Computed properties of Cu2WBr6 (R-3)

Cu2WBr6 was derived from Cu2MoBr6 (R-3; itself a constructed crystal) by replacing Mo by W.

Structure relaxed by rVV10 in our DFT code. Also run on that structure: HLE17 (VASP). Relaxed separately: r2SCAN+rVV10 (our DFT code).

Computing times, on virtual CPUs of a shared AMD EPYC server
Method | k-points | One run
rVV10 (our DFT code) | 6×6×6 | 75 s on 1 CPU
r2SCAN+rVV10 (our DFT code) | 6×6×6 | 41 s on 2 CPUs
HLE17 (VASP) | 6×6×6 | not given
HSEsol (our DFT code) | 3×3×3 | 55 s on 2 CPUs
HSE06 (our DFT code) | 6×6×6 | 90 s on 12 CPUs
One run is the wall time to compute the 9-atom cell from scratch, at fixed geometry with those k-points, plus any analysis of its bands, orbitals and charges, which differs between methods.

rVV10 often misses the gap of magnetic compounds like this one. The formation energy's elemental references include the Br2 molecule. HLE17 is the meta-GGA TPSS with its exchange raised by a quarter and its correlation halved, for band gaps. The density of states is a broadened average over interpolated bands, and can be 20% or more from the value at the Fermi level itself. The spins were started parallel, and another order may lie lower. The geometry comes from the rVV10 functional, which tends to make lattice constants too large, by up to about 3%. A review of the runs doubts the band gap, density of states, spin moment per atom, formation energy and volume per atom from HLE17 (VASP), as a missing or small moment may come from starting with too little spin, or none.

{"space_group": "R-3 (No. 148, hexagonal axes)", "abc_angstrom": [6.635, 6.635, 18.455], "angles": [90, 90, 120], "sites": [["Cu", "6c", 0, 0, 0.2542], ["Br", "18f", 0.0236, 0.3262, 0.0822], ["W", "3a", 0, 0, 0]]}

Property | Method and value
Formation energy (eV/atom) | rVV10 gives −0.583, r2SCAN+rVV10 gives −0.635
Spin moment per atom (μB) | rVV10 gives 0.22, r2SCAN+rVV10 gives 0.22, HLE17 gives 0.00
Volume per atom (Å³) | rVV10 gives 26.06, r2SCAN+rVV10 gives 25.28
Bulk modulus (GPa) | rVV10 gives 24, r2SCAN+rVV10 gives 24
Density of states at E_F (states/eV per atom) | rVV10 gives 0.46, r2SCAN+rVV10 gives 0.39, HLE17 gives 1.26

It has no band gap in rVV10, and the states at the Fermi level are mainly W d and Br p. In VASP, rVV10 converged to another spin state. The hybrid HSE06 in the program VASP has no result, as it failed a test of convergence.

At 0 K, rVV10 finds no imaginary vibration at the zone centre.